Crystal record: CsAuSeS (P2/m)

CsAuSeS was modelled from RbAuS2 (P4/mbm; itself a constructed crystal) by replacing Rb by Cs, then making a 4 + 4 superlattice of S and Se (100) planes (on the ordered crystal's own axes).

Structure relaxed by HSE06 in the program VASP. Also run on that structure: MS1 (VASP). Relaxed separately: r2SCAN (VASP) and the machine-learned potential MACE-MPA-0.

Computing times, on virtual CPUs of a shared Intel Xeon server
Method | k-points | One run
HSE06 (VASP) | 4×2×1 | 7.5 min on 8 CPUs
r2SCAN (VASP) | 8×4×2 | 3 min on 8 CPUs
MS1 (VASP) | 8×4×2 | 4.8 min on 6 CPUs
sX-LDA (VASP) | 4×2×1 | 4.6 min on 16 CPUs
MACE-MPA-0 | n/a | under 1 s on 1 CPU
One run is the wall time to compute the 16-atom cell from scratch, at fixed geometry with those k-points, plus any analysis of its bands, orbitals and charges, which differs between methods. Semilocal runs correct the energies, forces and stresses of HSE06 (VASP) for a coarse k-mesh, and a single run's time leaves them out.

The formation energy's elemental references include the S8 molecule. MS1 is a meta-GGA “made simple”, with one fitted parameter. MS1 typically makes a semiconductor's gap 0.6 eV too narrow. The HSE06 k-mesh is coarse, which can put its gap about 0.05 eV off.

The crystal is monoclinic (P2/m). Its primitive cell in POSCAR format:
CsAuSeS
1.0
0 -3.6626 0
-8.3173 0 0.0003
0.0005 0 -16.6855
Se S Cs Au
4 4 4 4
Direct
0.5 0.6412 0.9354
0.5 0.3588 0.5646
0.5 0.1367 0.8224
0.5 0.8633 0.6776
0.5 0.6282 0.43
0.5 0.3718 0.07
0.5 0.1314 0.3127
0.5 0.8686 0.1873
0 0.0107 0.0108
0 0.9893 0.4892
0 0.5 0.75
0 0.5 0.25
0 0.5005 0.0053
0 0.4995 0.4947
0 0 0.75
0 0 0.25

Property | Method and value
Band gap (eV) | HSE06 gives 1.92, r2SCAN gives 1.15, MS1 gives 1.42
Formation energy (eV/atom) | HSE06 gives −0.631, r2SCAN gives −0.723, MACE-MPA-0 gives −0.607
Volume per atom (Å³) | HSE06 gives 31.77, r2SCAN gives 31.24, MACE-MPA-0 gives 33.41
Bulk modulus (GPa) | MACE-MPA-0 gives 19
Harmonic-mean electron mass (m_e) | r2SCAN gives 0.590, MS1 gives 0.599

In HSE06 the gap is indirect; the valence edge is mainly Se p and Au d.

At 0 K, MACE-MPA-0 finds a vibration that is very soft or unstable.